Relaxed crystal structures

PaOs3 (Pm-3m), relaxed in PBEsol:
{"group": "Pm-3m", "cell": {"a": 4.029}, "sites": [["Pa", "1a", 0, 0, 0], ["Os", "3c", 0, 0.5, 0.5]]}

PaRhPd2 (P4/mmm), relaxed in PBEsol:
{"group": "P4/mmm", "cell": {"a": 3.968, "c": 4.222}, "sites": [["Pa", "1a", 0, 0, 0], ["Rh", "1c", 0.5, 0.5, 0], ["Pd", "2e", 0, 0.5, 0.5]]}

PaRh2Cu (P4/mmm), relaxed in PBEsol:
{"group": "P4/mmm", "cell": {"a": 4.103, "c": 3.738}, "sites": [["Pa", "1a", 0, 0, 0], ["Cu", "1c", 0.5, 0.5, 0], ["Rh", "2e", 0, 0.5, 0.5]]}

PaRuPd2 (P4/mmm), relaxed in PBEsol:
{"group": "P4/mmm", "cell": {"a": 3.931, "c": 4.271}, "sites": [["Pa", "1a", 0, 0, 0], ["Ru", "1c", 0.5, 0.5, 0], ["Pd", "2e", 0, 0.5, 0.5]]}
